Relaxed surfaces of PmMg (Pm-3m)

Miller indices refer to the conventional cell with roughly a = 3.9 Å. A slab's termination, or an adsorbate's site, needn't be the most stable one. Unless it was free, the lattice is the bulk crystal's, which may come from another functional.

A (110) slab (6 Mg and 6 Pm atoms), relaxed in r2SCAN:
12
Lattice="3.8701 0 0 0 5.4732 0 0 0 29.163" pbc="T T F"
Mg 1.935 2.737 7.696
Pm 0 0 7.928
Pm 0 2.737 10.432
Mg 1.935 0 10.567
Pm 0 0 13.235
Mg 1.935 2.737 13.153
Pm 0 2.737 15.928
Mg 1.935 0 16.01
Mg 1.935 2.737 18.596
Pm 0 0 18.731
Pm 0 2.737 21.236
Mg 1.935 0 21.467

A (100) slab (4 Mg and 4 Pm atoms), relaxed in r2SCAN with the first 4 atoms held:
8
Lattice="3.8701 0 0 0 3.8701 0 0 0 29.0255" pbc="T T F"
Mg 1.935 1.935 11.61
Pm 0 0 13.545
Mg 1.935 1.935 15.48
Pm 0 0 17.415
Mg 1.935 1.935 7.675
Pm 0 0 9.686
Mg 1.935 1.935 19.313
Pm 0 0 21.149

A (210) slab (18 Mg and 18 Pm atoms), relaxed in r2SCAN:
36
Lattice="3.8701 0 0 0 17.3078 0 0 0 31.057" pbc="T T F"
Mg 1.935 16.074 7.795
Pm 0 1.491 8.793
Pm 0 10.36 8.856
Mg 1.935 4.296 9.336
Mg 1.935 13.106 9.348
Pm 0 6.984 10.437
Pm 0 15.66 10.418
Mg 1.935 9.512 11.342
Mg 1.935 0.893 11.355
Pm 0 3.529 11.925
Pm 0 12.137 12.008
Mg 1.935 6.078 12.957
Mg 1.935 14.71 12.969
Pm 0 8.638 13.876
Pm 0 17.296 13.883
Mg 1.935 2.638 14.542
Mg 1.935 11.281 14.578
Pm 0 5.192 15.529
Pm 0 13.846 15.529
Mg 1.935 7.746 16.515
Mg 1.935 16.412 16.479
Pm 0 1.746 17.181
Pm 0 10.396 17.174
Mg 1.935 4.307 18.1
Mg 1.935 12.982 18.088
Pm 0 15.555 19.049
Pm 0 6.856 19.132
Mg 1.935 0.872 19.715
Mg 1.935 9.492 19.702
Pm 0 3.401 20.62
Pm 0 12.032 20.639
Mg 1.935 6.089 21.721
Mg 1.935 14.587 21.709
Pm 0 0.024 22.201
Pm 0 8.893 22.264
Mg 1.935 11.618 23.262

A (310) slab (13 Mg and 13 Pm atoms), relaxed in r2SCAN with the first 12 atoms held:
26
Lattice="3.8701 0 0 0 12.2385 0 0 0 31.39" pbc="T T F"
Pm 0 2.448 12.635
Mg 1.935 8.567 12.635
Mg 1.935 4.895 13.859
Pm 0 11.015 13.859
Mg 1.935 1.224 15.083
Pm 0 7.343 15.083
Pm 0 3.672 16.307
Mg 1.935 9.791 16.307
Pm 0 0 17.531
Mg 1.935 6.119 17.531
Mg 1.935 2.448 18.755
Pm 0 8.567 18.755
Mg 1.935 10.592 7.742
Mg 1.935 7.321 8.92
Pm 0 0.977 9.048
Mg 1.935 3.741 10.071
Pm 0 9.774 10.256
Pm 0 6.143 11.447
Mg 1.935 12.208 11.47
Pm 0 4.886 20
Mg 1.935 10.99 19.955
Pm 0 1.171 21.13
Mg 1.935 7.381 21.11
Pm 0 9.77 22.29
Mg 1.935 3.717 22.468
Pm 0 6.25 23.438
